Relaxed structures from a DFT study of the gas-phase oxidative addition WCp2 + SiH4 → WH(SiH3)Cp2

They can include metastable forms and fragments. Learned potentials proposed many of the starting structures.

A free molecule (10 C, 14 H, 1 Si and 1 W atoms, singlet), relaxed in ωB97X-D3(BJ):
26
pbc="F F F"
W -0.077 -0.006 -0.199
C 1.88 0.217 -1.266
H 2.422 -0.631 -1.677
C 0.903 1.004 -1.971
H 0.591 0.889 -3.006
C 0.512 2.052 -1.081
H -0.225 2.824 -1.292
C 1.224 1.911 0.141
H 1.158 2.579 0.997
C 2.065 0.768 0.046
H 2.756 0.422 0.812
C -1.841 -1.5 -0.075
H -2.878 -1.18 -0.16
C -0.98 -1.843 -1.163
H -1.265 -1.922 -2.209
C 0.292 -2.181 -0.582
H 1.16 -2.54 -1.129
C 0.211 -2.024 0.842
H 0.993 -2.23 1.57
C -1.118 -1.617 1.143
H -1.519 -1.45 2.14
H -1.507 0.826 -0.611
Si -1.008 1.183 1.814
H -0.222 1.021 3.086
H -2.396 0.761 2.185
H -1.129 2.666 1.645
